Relaxed structures from a DFT study of these cases:
- the reaction C4H7O* + H2 → butanal + H* at a full inhibitor layer of butanal (bound by butanal → C4H7O* + ½ H2; 4.0 per nm²) on bare W(110)
- H2 adsorbed on a full inhibitor layer of butanal (bound by butanal → C4H7O* + ½ H2; 4.0 per nm²) on bare W(110)

They can include metastable forms and reference structures, such as a clean host or a free molecule. Learned potentials proposed many of the starting structures, and made any amorphous part.

A slab (C24H44O6W84), relaxed in r2SCAN+rVV10 with the first 42 atoms held:
158
Lattice="12.9382 0 0 -5.9863 11.47 0 0 0 27.5" pbc="T T F"
W 3.862 0.273 6
W 11.586 0.819 6
W 6.373 1.365 6
W 1.159 1.912 6
W 8.883 2.458 6
W 3.669 3.004 6
W -1.545 3.55 6
W 6.179 4.096 6
W 0.965 4.643 6
W 8.69 5.189 6
W 3.476 5.735 6
W -1.738 6.281 6
W 5.986 6.827 6
W 0.772 7.374 6
W 8.497 7.92 6
W 3.283 8.466 6
W -1.931 9.012 6
W 5.793 9.558 6
W 0.579 10.104 6
W -4.635 10.651 6
W 3.09 11.197 6
W 0 0 8.235
W 7.724 0.546 8.235
W 2.51 1.092 8.235
W 10.235 1.639 8.235
W 5.021 2.185 8.235
W -0.193 2.731 8.235
W 7.531 3.277 8.235
W 2.317 3.823 8.235
W 10.042 4.37 8.235
W 4.828 4.916 8.235
W -0.386 5.462 8.235
W 7.338 6.008 8.235
W 2.124 6.554 8.235
W -3.09 7.101 8.235
W 4.635 7.647 8.235
W -0.579 8.193 8.235
W 7.145 8.739 8.235
W 1.931 9.285 8.235
W -3.283 9.832 8.235
W 4.441 10.378 8.235
W -0.772 10.924 8.235
W 6.371 1.359 10.41
W 8.688 5.181 10.41
W 0.771 7.381 10.449
W -1.932 9.005 10.409
W 3.087 11.205 10.45
W 3.862 0.264 10.488
W 11.584 0.826 10.47
W 1.167 1.897 10.487
W 8.875 2.465 10.475
W 3.654 3.001 10.51
W -1.547 3.557 10.451
W 6.179 4.086 10.489
W 0.963 4.648 10.469
W 3.485 5.721 10.486
W -1.746 6.289 10.473
W 5.971 6.823 10.51
W 8.497 7.91 10.487
W 3.28 8.472 10.468
W 5.802 9.544 10.486
W 0.572 10.113 10.473
W -4.65 10.647 10.51
W 10.233 1.63 12.56
W 4.996 2.152 12.638
W 7.534 3.258 12.567
W -0.387 5.455 12.554
W 7.313 5.975 12.637
W -3.088 7.083 12.564
W 4.59 7.645 12.648
W 1.929 9.278 12.555
W -3.306 9.798 12.636
W -0.769 10.906 12.564
W 2.274 3.819 12.651
W 6.91 11.467 12.652
W 7.7 0.539 12.769
W 2.497 1.067 12.837
W -0.205 2.767 12.756
W 10.014 4.363 12.764
W 4.813 4.891 12.836
W 2.114 6.59 12.754
W -0.605 8.186 12.764
W 7.132 8.715 12.832
W 4.431 10.413 12.751
O 1.18 0.413 14.39
O 3.493 4.239 14.389
C -1.175 4.254 14.444
C 1.14 8.072 14.443
O 5.81 8.069 14.382
C 9.452 0.411 14.454
C 4.034 1.864 14.647
C 4.455 3.266 14.63
C 6.341 5.694 14.641
C 6.768 7.094 14.626
C -4.265 9.507 14.643
C -3.844 10.909 14.629
O 8.091 0.556 14.7
H 9.992 1.382 14.675
O 10.404 4.41 14.696
H -0.629 5.224 14.659
O -0.219 8.22 14.696
H 1.681 9.046 14.659
H 2.944 1.864 14.878
C -0.456 3.068 14.942
H 5.247 5.702 14.862
C 1.866 6.889 14.94
H 7.583 9.507 14.872
C 4.186 10.692 14.941
H -1.173 2.349 15.346
H 7.126 3.786 15.339
H 1.152 6.168 15.345
H -3.473 7.592 15.315
H 3.47 9.971 15.342
H -1.152 11.422 15.32
H 5.145 3.561 15.414
H 7.458 7.385 15.412
H -3.153 11.203 15.412
H 1.378 4.028 15.547
H 3.702 7.849 15.542
H -2.406 8.943 15.549
H 11.995 0.194 15.554
C 4.845 1.011 15.625
H 5.896 1.306 15.551
C 7.135 4.846 15.634
H 8.188 5.138 15.572
C -3.458 8.65 15.621
C 0.659 3.306 15.944
C 2.982 7.129 15.941
C 5.321 10.899 15.926
H 5.896 9.97 15.985
H 1.207 2.368 16.081
H 3.529 6.19 16.077
H 9.362 3.079 16.505
H 8.941 2.578 16.862
C 4.371 1.152 17.07
C 6.639 5.005 17.071
C -3.933 8.791 17.066
H 3.327 0.847 17.186
H -0.406 4.74 17.184
H 5.593 4.701 17.173
H 7.961 8.488 17.181
H 1.93 8.57 17.183
H 10.266 0.747 17.304
C 0.128 3.791 17.293
C 2.456 7.617 17.29
C 4.828 11.274 17.322
H 4.441 2.193 17.398
H 6.703 6.05 17.386
H -3.862 9.831 17.395
H 4.978 0.545 17.744
H -0.573 3.068 17.719
H 1.75 6.899 17.717
H -3.327 8.183 17.74
H 4.156 10.507 17.716
H 7.236 4.408 17.762
H 0.938 3.942 18.01
H 3.269 7.76 18.006
H 5.663 11.383 18.02

A slab (C24H44O6W84), relaxed in r2SCAN+rVV10 with the first 42 atoms held:
158
Lattice="12.9382 0 0 -5.9863 11.47 0 0 0 27.5" pbc="T T F"
W 3.862 0.273 6
W 11.586 0.819 6
W 6.373 1.365 6
W 1.159 1.912 6
W 8.883 2.458 6
W 3.669 3.004 6
W -1.545 3.55 6
W 6.179 4.096 6
W 0.965 4.643 6
W 8.69 5.189 6
W 3.476 5.735 6
W -1.738 6.281 6
W 5.986 6.827 6
W 0.772 7.374 6
W 8.497 7.92 6
W 3.283 8.466 6
W -1.931 9.012 6
W 5.793 9.558 6
W 0.579 10.104 6
W -4.635 10.651 6
W 3.09 11.197 6
W 0 0 8.235
W 7.724 0.546 8.235
W 2.51 1.092 8.235
W 10.235 1.639 8.235
W 5.021 2.185 8.235
W -0.193 2.731 8.235
W 7.531 3.277 8.235
W 2.317 3.823 8.235
W 10.042 4.37 8.235
W 4.828 4.916 8.235
W -0.386 5.462 8.235
W 7.338 6.008 8.235
W 2.124 6.554 8.235
W -3.09 7.101 8.235
W 4.635 7.647 8.235
W -0.579 8.193 8.235
W 7.145 8.739 8.235
W 1.931 9.285 8.235
W -3.283 9.832 8.235
W 4.441 10.378 8.235
W -0.772 10.924 8.235
W 6.372 1.358 10.409
W -1.549 3.558 10.449
W 8.687 5.182 10.411
W 0.77 7.38 10.45
W -1.933 9.004 10.409
W 3.087 11.204 10.449
W 3.862 0.263 10.487
W 11.584 0.825 10.468
W 1.168 1.897 10.483
W 8.874 2.466 10.475
W 3.656 3.002 10.509
W 6.181 4.089 10.494
W 0.963 4.649 10.468
W 3.486 5.721 10.488
W -1.747 6.288 10.475
W 5.971 6.824 10.513
W 8.497 7.908 10.491
W 3.281 8.472 10.47
W 5.802 9.543 10.486
W 0.571 10.112 10.473
W -4.649 10.646 10.508
W 10.234 1.631 12.555
W 4.996 2.152 12.633
W 7.535 3.26 12.572
W 2.274 3.824 12.648
W -0.385 5.455 12.555
W -3.086 7.08 12.568
W 1.928 9.281 12.555
W -3.309 9.799 12.638
W -0.769 10.905 12.563
W 6.905 11.466 12.646
W -0.197 2.764 12.744
W 7.318 5.971 12.654
W 4.593 7.643 12.651
W 7.697 0.54 12.762
W 2.497 1.066 12.828
W 10.017 4.358 12.769
W 4.814 4.896 12.846
W 2.113 6.59 12.755
W -0.607 8.186 12.765
W 7.133 8.717 12.83
W 4.43 10.414 12.754
O 1.167 0.434 14.378
C 9.447 0.425 14.447
C -1.149 4.227 14.433
O 3.485 4.23 14.386
C 1.141 8.077 14.442
O 5.817 8.071 14.382
C 4.018 1.851 14.631
C 4.443 3.251 14.623
C 6.769 7.091 14.641
C -4.272 9.532 14.643
C -3.857 10.935 14.622
O 8.086 0.568 14.696
H 9.986 1.4 14.663
O 10.431 4.353 14.69
H -0.619 5.207 14.653
C 6.333 5.697 14.673
O -0.218 8.225 14.697
H 1.683 9.051 14.655
H 5.22 5.748 14.802
H 2.928 1.859 14.863
C -0.411 3.055 14.932
C 1.869 6.896 14.941
H 7.576 9.524 14.873
C 4.186 10.712 14.941
H -1.117 2.321 15.331
H 7.283 3.828 15.276
H 1.156 6.174 15.348
H -3.466 7.641 15.347
H 3.473 9.99 15.347
H -1.176 11.404 15.297
H 5.129 3.534 15.409
H 7.468 7.403 15.406
H -3.17 11.231 15.407
H 12.019 0.189 15.528
H 5.88 1.285 15.522
H 1.403 4.046 15.544
H 3.705 7.859 15.535
H -2.405 8.998 15.547
C 4.829 0.993 15.603
C -3.454 8.702 15.632
C 6.983 4.783 15.735
H 8.966 5.674 15.813
C 0.693 3.314 15.939
C 2.986 7.141 15.939
C 5.31 10.946 15.934
H 1.255 2.386 16.086
H 3.533 6.203 16.081
H 5.849 10.002 16.069
H 6.226 4.531 16.488
C 8.176 5.352 16.489
H 7.825 1.726 16.914
C 4.369 1.135 17.053
H 8.604 4.575 17.123
H 7.882 6.183 17.132
C -3.923 8.874 17.076
H 3.321 0.85 17.176
H 10.28 0.935 17.182
H -0.41 4.734 17.162
H 1.929 8.587 17.172
H 7.965 8.592 17.196
C 0.144 3.799 17.281
C 2.461 7.638 17.286
C 4.8 11.442 17.286
H 4.463 2.172 17.385
H -3.832 9.918 17.388
H 7.826 2.16 17.519
H 4.971 0.514 17.718
H -0.543 3.064 17.711
H 1.762 6.92 17.722
H 4.081 10.739 17.715
H -3.328 8.265 17.758
H 11.606 0.097 17.998
H 0.948 3.974 18.001
H 3.276 7.794 17.998

A slab (C24H42O6W84), relaxed in r2SCAN+rVV10 with the first 42 atoms held:
156
Lattice="12.9382 0 0 -5.9863 11.47 0 0 0 27.5" pbc="T T F"
W 3.862 0.273 6
W 11.586 0.819 6
W 6.373 1.365 6
W 1.159 1.912 6
W 8.883 2.458 6
W 3.669 3.004 6
W -1.545 3.55 6
W 6.179 4.096 6
W 0.965 4.643 6
W 8.69 5.189 6
W 3.476 5.735 6
W -1.738 6.281 6
W 5.986 6.827 6
W 0.772 7.374 6
W 8.497 7.92 6
W 3.283 8.466 6
W -1.931 9.012 6
W 5.793 9.558 6
W 0.579 10.104 6
W -4.635 10.651 6
W 3.09 11.197 6
W 0 0 8.235
W 7.724 0.546 8.235
W 2.51 1.092 8.235
W 10.235 1.639 8.235
W 5.021 2.185 8.235
W -0.193 2.731 8.235
W 7.531 3.277 8.235
W 2.317 3.823 8.235
W 10.042 4.37 8.235
W 4.828 4.916 8.235
W -0.386 5.462 8.235
W 7.338 6.008 8.235
W 2.124 6.554 8.235
W -3.09 7.101 8.235
W 4.635 7.647 8.235
W -0.579 8.193 8.235
W 7.145 8.739 8.235
W 1.931 9.285 8.235
W -3.283 9.832 8.235
W 4.441 10.378 8.235
W -0.772 10.924 8.235
W 6.371 1.358 10.409
W -1.547 3.557 10.45
W 8.689 5.181 10.409
W 0.771 7.381 10.45
W -1.933 9.004 10.409
W 3.088 11.204 10.45
W 3.862 0.263 10.488
W 11.585 0.825 10.47
W 1.168 1.898 10.487
W 8.874 2.465 10.473
W 3.654 3.001 10.511
W 6.18 4.087 10.489
W 0.964 4.649 10.47
W 3.485 5.721 10.488
W -1.746 6.288 10.473
W 5.972 6.824 10.511
W 8.497 7.91 10.488
W 3.281 8.472 10.47
W 5.802 9.544 10.487
W 0.571 10.112 10.473
W -4.649 10.648 10.51
W 10.234 1.634 12.555
W 4.997 2.152 12.637
W 7.535 3.26 12.565
W -0.387 5.458 12.555
W 7.315 5.975 12.636
W -3.086 7.083 12.565
W 1.93 9.281 12.554
W -3.307 9.799 12.636
W -0.769 10.907 12.565
W 2.275 3.821 12.652
W 4.592 7.645 12.652
W 6.909 11.468 12.653
W 7.698 0.541 12.765
W 2.497 1.069 12.835
W -0.203 2.767 12.754
W 10.015 4.364 12.765
W 4.815 4.892 12.835
W 2.114 6.59 12.755
W -0.606 8.187 12.764
W 7.131 8.716 12.834
W 4.431 10.414 12.755
O 1.182 0.417 14.389
C 9.446 0.43 14.443
O 3.498 4.24 14.389
C -1.175 4.252 14.442
C 1.142 8.077 14.442
O 5.817 8.062 14.388
C 4.035 1.864 14.646
C 4.458 3.265 14.629
C 6.353 5.686 14.645
C 6.777 7.087 14.63
C -4.268 9.51 14.646
C -3.845 10.912 14.629
O 8.086 0.58 14.696
H 9.987 1.404 14.657
O 10.403 4.4 14.696
H -0.635 5.227 14.656
O -0.218 8.225 14.696
H 1.682 9.052 14.654
H 2.945 1.866 14.876
C -0.448 3.072 14.94
H 5.262 5.688 14.874
C 1.869 6.897 14.94
H 7.58 9.512 14.878
C 4.185 10.719 14.941
H -1.16 2.349 15.347
H 7.15 3.772 15.314
H 1.158 6.174 15.347
H -3.469 7.596 15.311
H 3.471 9.997 15.345
H -1.153 11.421 15.317
H 5.151 3.559 15.411
H 7.47 7.381 15.411
H -3.152 11.206 15.411
H 12.011 0.205 15.538
H 1.387 4.038 15.532
H 8.214 5.124 15.548
H 3.705 7.863 15.531
H -2.406 8.949 15.546
C 4.845 1.009 15.622
H 5.896 1.304 15.55
C 7.163 4.83 15.621
C -3.456 8.653 15.619
C 0.67 3.317 15.937
C 2.988 7.143 15.937
C 5.302 10.959 15.94
H 1.22 2.38 16.075
H 3.537 6.206 16.076
H 5.845 10.018 16.08
C 4.37 1.148 17.068
C 6.689 4.967 17.067
C -3.928 8.789 17.067
H 3.326 0.841 17.183
H 10.245 0.941 17.177
H 5.645 4.663 17.182
H -0.389 4.756 17.175
H 7.965 8.487 17.182
H 1.931 8.585 17.174
C 0.148 3.81 17.286
C 2.466 7.638 17.285
C 4.778 11.454 17.287
H 4.438 2.188 17.397
H 6.762 6.006 17.398
H -3.853 9.827 17.4
H 4.978 0.541 17.741
H -0.546 3.088 17.724
H 7.296 4.357 17.738
H 1.769 6.918 17.722
H -3.322 8.176 17.736
H 4.067 10.743 17.716
H 11.578 0.125 18.004
H 0.965 3.968 17.995
H 3.282 7.794 17.995

A slab (C20H36O5W84), relaxed in r2SCAN+rVV10 with the first 42 atoms held:
145
Lattice="12.9382 0 0 -5.9863 11.47 0 0 0 27.5" pbc="T T F"
W 3.862 0.273 6
W 11.586 0.819 6
W 6.373 1.365 6
W 1.159 1.912 6
W 8.883 2.458 6
W 3.669 3.004 6
W -1.545 3.55 6
W 6.179 4.096 6
W 0.965 4.643 6
W 8.69 5.189 6
W 3.476 5.735 6
W -1.738 6.281 6
W 5.986 6.827 6
W 0.772 7.374 6
W 8.497 7.92 6
W 3.283 8.466 6
W -1.931 9.012 6
W 5.793 9.558 6
W 0.579 10.104 6
W -4.635 10.651 6
W 3.09 11.197 6
W 0 0 8.235
W 7.724 0.546 8.235
W 2.51 1.092 8.235
W 10.235 1.639 8.235
W 5.021 2.185 8.235
W -0.193 2.731 8.235
W 7.531 3.277 8.235
W 2.317 3.823 8.235
W 10.042 4.37 8.235
W 4.828 4.916 8.235
W -0.386 5.462 8.235
W 7.338 6.008 8.235
W 2.124 6.554 8.235
W -3.09 7.101 8.235
W 4.635 7.647 8.235
W -0.579 8.193 8.235
W 7.145 8.739 8.235
W 1.931 9.285 8.235
W -3.283 9.832 8.235
W 4.441 10.378 8.235
W -0.772 10.924 8.235
W 6.384 1.353 10.421
W 8.688 5.182 10.416
W -1.936 9.008 10.412
W 3.86 0.268 10.493
W 11.59 0.848 10.465
W 1.169 1.899 10.498
W 8.891 2.481 10.469
W 3.662 2.999 10.515
W -1.544 3.563 10.461
W 6.182 4.086 10.491
W 0.967 4.65 10.47
W 3.486 5.719 10.491
W -1.747 6.294 10.471
W 5.976 6.825 10.511
W 0.767 7.379 10.454
W 8.491 7.914 10.485
W 3.263 8.45 10.46
W 5.797 9.559 10.491
W 0.557 10.084 10.473
W -4.648 10.648 10.51
W 3.098 11.194 10.451
W 7.703 0.548 12.59
W 10.18 1.606 12.588
W 7.554 3.242 12.584
W -0.378 5.477 12.557
W 7.315 5.974 12.646
W -3.086 7.093 12.557
W 1.952 9.321 12.6
W -3.312 9.804 12.635
W 4.421 10.39 12.599
W -0.769 10.908 12.578
W 5.012 2.139 12.669
W 2.279 3.828 12.662
W 4.592 7.647 12.652
W 6.9 11.455 12.672
W 2.493 1.077 12.837
W -0.186 2.804 12.772
W 10.022 4.377 12.768
W 4.823 4.907 12.818
W 2.113 6.605 12.761
W -0.594 8.196 12.773
W 7.124 8.709 12.851
H 11.829 1.322 13.595
O 1.187 0.405 14.399
O 3.513 4.253 14.378
C 1.148 8.094 14.44
O 5.798 8.075 14.399
C -1.151 4.288 14.451
C 4.463 3.27 14.633
H -0.619 5.28 14.63
C 6.766 7.105 14.638
C -3.837 10.902 14.634
C 4.025 1.874 14.665
O 10.428 4.428 14.696
C 6.356 5.698 14.652
O -0.21 8.242 14.703
H 1.698 9.077 14.656
C -4.263 9.502 14.653
H 2.931 1.882 14.879
H 5.267 5.686 14.881
C 1.893 6.928 14.945
H 7.587 9.511 14.895
C -0.4 3.151 14.987
H 7.162 3.793 15.331
H -3.469 7.58 15.3
H -1.084 2.414 15.413
H 5.158 3.568 15.412
H 1.194 6.195 15.354
H 7.452 7.401 15.425
H -3.141 11.195 15.413
H -1.171 11.441 15.381
H 1.432 4.158 15.513
H -2.394 8.926 15.528
H 5.86 1.339 15.621
C 7.169 4.852 15.634
H 8.219 5.15 15.561
H 3.643 8.01 15.574
C -3.445 8.636 15.613
C 4.81 1.032 15.674
C 0.734 3.44 15.949
C 3 7.206 15.945
H 3.632 6.315 16.032
H 1.3 2.516 16.102
C 4.292 1.191 17.102
C 6.691 4.995 17.079
C -3.896 8.766 17.068
H 3.249 0.876 17.189
H 5.649 4.681 17.193
H -0.315 4.9 17.172
H 7.995 8.479 17.195
C 0.23 3.96 17.296
C 2.448 7.575 17.321
H 1.824 8.471 17.262
H 4.341 2.237 17.415
H 6.751 6.037 17.403
H -3.799 9.799 17.41
H 1.828 6.769 17.722
H -3.289 8.137 17.722
H 4.883 0.6 17.805
H -0.451 3.245 17.763
H 7.303 4.397 17.756
H 1.059 4.14 17.986
H 3.253 7.771 18.033

A slab (C20H36O5W84), relaxed in r2SCAN+rVV10 with the first 42 atoms held:
145
Lattice="12.9382 0 0 -5.9863 11.47 0 0 0 27.5" pbc="T T F"
W 3.862 0.273 6
W 11.586 0.819 6
W 6.373 1.366 6
W 1.159 1.912 6
W 8.883 2.458 6
W 3.669 3.004 6
W -1.545 3.55 6
W 6.18 4.096 6
W 0.966 4.643 6
W 8.69 5.189 6
W 3.476 5.735 6
W -1.738 6.281 6
W 5.986 6.827 6
W 0.772 7.374 6
W 8.497 7.92 6
W 3.283 8.466 6
W -1.931 9.012 6
W 5.793 9.558 6
W 0.579 10.104 6
W -4.635 10.651 6
W 3.09 11.197 6
W 0 0 8.235
W 7.724 0.546 8.235
W 2.51 1.092 8.235
W 10.235 1.639 8.235
W 5.021 2.185 8.235
W -0.193 2.731 8.235
W 7.531 3.277 8.235
W 2.317 3.823 8.235
W 10.042 4.37 8.235
W 4.828 4.916 8.235
W -0.386 5.462 8.235
W 7.338 6.008 8.235
W 2.124 6.554 8.235
W -3.09 7.1 8.235
W 4.635 7.647 8.235
W -0.579 8.193 8.235
W 7.145 8.739 8.235
W 1.931 9.285 8.235
W -3.283 9.832 8.235
W 4.442 10.378 8.235
W -0.772 10.924 8.235
W 6.386 1.354 10.423
W 8.687 5.184 10.414
W -1.937 9.009 10.413
W 3.863 0.267 10.491
W 11.59 0.851 10.47
W 1.172 1.896 10.491
W 8.893 2.483 10.47
W 3.663 2.998 10.516
W -1.544 3.564 10.454
W 6.183 4.086 10.489
W 0.966 4.651 10.468
W 3.487 5.719 10.489
W -1.744 6.294 10.473
W 5.975 6.825 10.507
W 0.768 7.381 10.454
W 8.492 7.916 10.482
W 3.264 8.453 10.461
W 5.796 9.56 10.495
W 0.559 10.082 10.472
W -4.645 10.647 10.511
W 3.097 11.195 10.454
W 7.702 0.55 12.589
W 10.202 1.631 12.598
W 7.549 3.247 12.583
W 2.27 3.821 12.649
W -0.381 5.466 12.558
W 7.306 5.979 12.649
W -3.087 7.089 12.551
W 4.6 7.658 12.647
W 1.958 9.326 12.601
W -3.313 9.81 12.643
W 4.418 10.401 12.616
W -0.768 10.906 12.574
W 12.889 0.02 12.674
W 5.006 2.143 12.671
W -0.194 2.794 12.751
W 10.023 4.372 12.768
W 4.817 4.904 12.823
W 2.115 6.606 12.759
W -0.594 8.193 12.776
W 7.152 8.692 12.842
W 2.487 1.069 12.851
H 11.213 0.216 13.761
O 1.181 0.426 14.412
C -1.185 4.238 14.449
O 3.49 4.266 14.375
C 1.145 8.08 14.44
O 5.794 8.105 14.395
C 4.45 3.292 14.63
C 6.758 7.13 14.633
C -3.843 10.918 14.638
C 4.019 1.89 14.662
O 10.392 4.4 14.694
H -0.631 5.194 14.693
C 6.344 5.721 14.651
O -0.213 8.229 14.706
H 1.696 9.061 14.658
C -4.276 9.515 14.661
H 2.927 1.898 14.882
C -0.494 3.026 14.929
H 5.254 5.713 14.878
C 1.895 6.915 14.94
H 7.582 9.524 14.918
H 11.706 2.308 15.305
H 7.142 3.819 15.341
H 1.203 6.164 15.332
H -3.474 7.596 15.305
H 5.135 3.593 15.416
H 7.443 7.421 15.423
H -3.149 11.206 15.421
H -1.174 11.465 15.392
H -2.397 8.941 15.523
H 5.856 1.364 15.623
H 1.343 3.959 15.552
C 7.152 4.878 15.64
H 8.203 5.172 15.568
H 3.635 8 15.588
C -3.447 8.652 15.616
C 4.806 1.056 15.678
C 0.616 3.239 15.944
C 2.993 7.191 15.949
H 3.628 6.302 16.034
H 1.155 2.296 16.074
C 4.288 1.225 17.105
C 6.67 5.029 17.082
C -3.887 8.783 17.074
H 3.246 0.907 17.194
H -0.434 4.677 17.191
H 5.628 4.718 17.194
H 8.006 8.491 17.21
C 0.09 3.723 17.294
C 2.431 7.547 17.325
H 1.807 8.443 17.27
H 4.333 2.274 17.41
H 6.731 6.072 17.402
H -3.793 9.818 17.414
H -0.616 3.006 17.72
H 1.809 6.737 17.713
H -3.272 8.159 17.725
H 4.881 0.642 17.812
H 7.278 4.432 17.764
H 0.904 3.863 18.01
H 3.231 7.737 18.045

A slab (C24H42O6W84), relaxed in r2SCAN+rVV10 with the first 42 atoms held:
156
Lattice="12.9382 0 0 -5.9863 11.47 0 0 0 27.5" pbc="T T F"
W 3.862 0.273 6
W 11.586 0.819 6
W 6.373 1.365 6
W 1.159 1.912 6
W 8.883 2.458 6
W 3.669 3.004 6
W -1.545 3.55 6
W 6.179 4.096 6
W 0.965 4.643 6
W 8.69 5.189 6
W 3.476 5.735 6
W -1.738 6.281 6
W 5.986 6.827 6
W 0.772 7.374 6
W 8.497 7.92 6
W 3.283 8.466 6
W -1.931 9.012 6
W 5.793 9.558 6
W 0.579 10.104 6
W -4.635 10.651 6
W 3.09 11.197 6
W 0 0 8.235
W 7.724 0.546 8.235
W 2.51 1.092 8.235
W 10.235 1.639 8.235
W 5.021 2.185 8.235
W -0.193 2.731 8.235
W 7.531 3.277 8.235
W 2.317 3.823 8.235
W 10.042 4.37 8.235
W 4.828 4.916 8.235
W -0.386 5.462 8.235
W 7.338 6.008 8.235
W 2.124 6.554 8.235
W -3.09 7.101 8.235
W 4.635 7.647 8.235
W -0.579 8.193 8.235
W 7.145 8.739 8.235
W 1.931 9.285 8.235
W -3.283 9.832 8.235
W 4.441 10.378 8.235
W -0.772 10.924 8.235
W 6.371 1.358 10.409
W -1.546 3.557 10.45
W 8.689 5.181 10.409
W 0.771 7.38 10.45
W -1.933 9.004 10.41
W 3.862 0.263 10.488
W 11.585 0.825 10.47
W 1.168 1.898 10.487
W 8.874 2.465 10.473
W 3.654 3.001 10.51
W 6.179 4.086 10.489
W 0.964 4.649 10.47
W 3.485 5.721 10.488
W -1.747 6.288 10.474
W 5.971 6.824 10.51
W 8.497 7.909 10.488
W 3.281 8.472 10.47
W 5.803 9.543 10.488
W 0.571 10.112 10.474
W -4.649 10.647 10.51
W 3.088 11.204 10.45
W 10.233 1.636 12.555
W 4.996 2.152 12.636
W 7.534 3.26 12.566
W -0.386 5.458 12.556
W 7.316 5.975 12.635
W -3.085 7.084 12.566
W 1.931 9.282 12.554
W -3.307 9.799 12.636
W -0.769 10.907 12.565
W 2.275 3.821 12.652
W 4.592 7.647 12.653
W 6.908 11.468 12.652
W 7.697 0.541 12.764
W 2.496 1.068 12.835
W -0.203 2.767 12.754
W 10.016 4.362 12.764
W 4.814 4.893 12.835
W 2.113 6.59 12.754
W -0.605 8.186 12.764
W 7.131 8.717 12.831
W 4.43 10.415 12.755
O 1.181 0.416 14.39
C 9.445 0.431 14.442
O 3.499 4.24 14.389
C -1.175 4.255 14.441
C 1.144 8.078 14.442
O 5.822 8.061 14.387
C 4.034 1.863 14.646
C 4.457 3.264 14.63
C 6.353 5.685 14.645
C 6.779 7.084 14.629
C -4.267 9.509 14.646
C -3.845 10.91 14.63
O 8.086 0.581 14.696
H 9.986 1.407 14.655
O 10.404 4.405 14.696
H -0.633 5.231 14.653
O -0.216 8.225 14.696
H 1.684 9.054 14.653
H 2.943 1.865 14.876
C -0.448 3.076 14.94
H 5.262 5.688 14.872
C 1.873 6.9 14.94
H 7.581 9.509 14.878
C 4.185 10.721 14.942
H -1.16 2.353 15.347
H 7.148 3.768 15.308
H 1.164 6.175 15.348
H -3.465 7.595 15.312
H -1.153 11.419 15.313
H 5.151 3.557 15.412
H 7.475 7.377 15.408
H 3.472 10.001 15.351
H -3.151 11.204 15.411
H 12.011 0.212 15.53
H 5.895 1.303 15.55
H 1.387 4.042 15.533
H 8.213 5.119 15.547
H 3.706 7.872 15.53
C 4.844 1.007 15.621
C 7.162 4.825 15.618
C -3.456 8.653 15.621
H -2.406 8.951 15.55
C 0.67 3.322 15.937
C 2.992 7.149 15.935
C 5.304 10.966 15.937
H 1.22 2.385 16.076
H 3.545 6.214 16.074
H 5.851 10.028 16.079
C 4.369 1.143 17.067
C 6.688 4.957 17.065
C -3.932 8.786 17.067
H 3.325 0.837 17.181
H 10.243 0.948 17.17
H 5.64 4.663 17.178
H -0.386 4.764 17.174
H 7.963 8.476 17.181
H 1.928 8.585 17.173
C 0.146 3.815 17.285
C 2.47 7.641 17.285
C 4.784 11.466 17.284
H 4.439 2.182 17.399
H 6.77 5.993 17.404
H -3.867 9.825 17.399
H 4.976 0.533 17.738
H -0.553 3.096 17.72
H 7.288 4.336 17.732
H 1.779 6.917 17.724
H -3.322 8.178 17.738
H 4.082 10.752 17.722
H 11.587 0.149 17.994
H 0.961 3.969 17.997
H 3.287 7.803 17.992
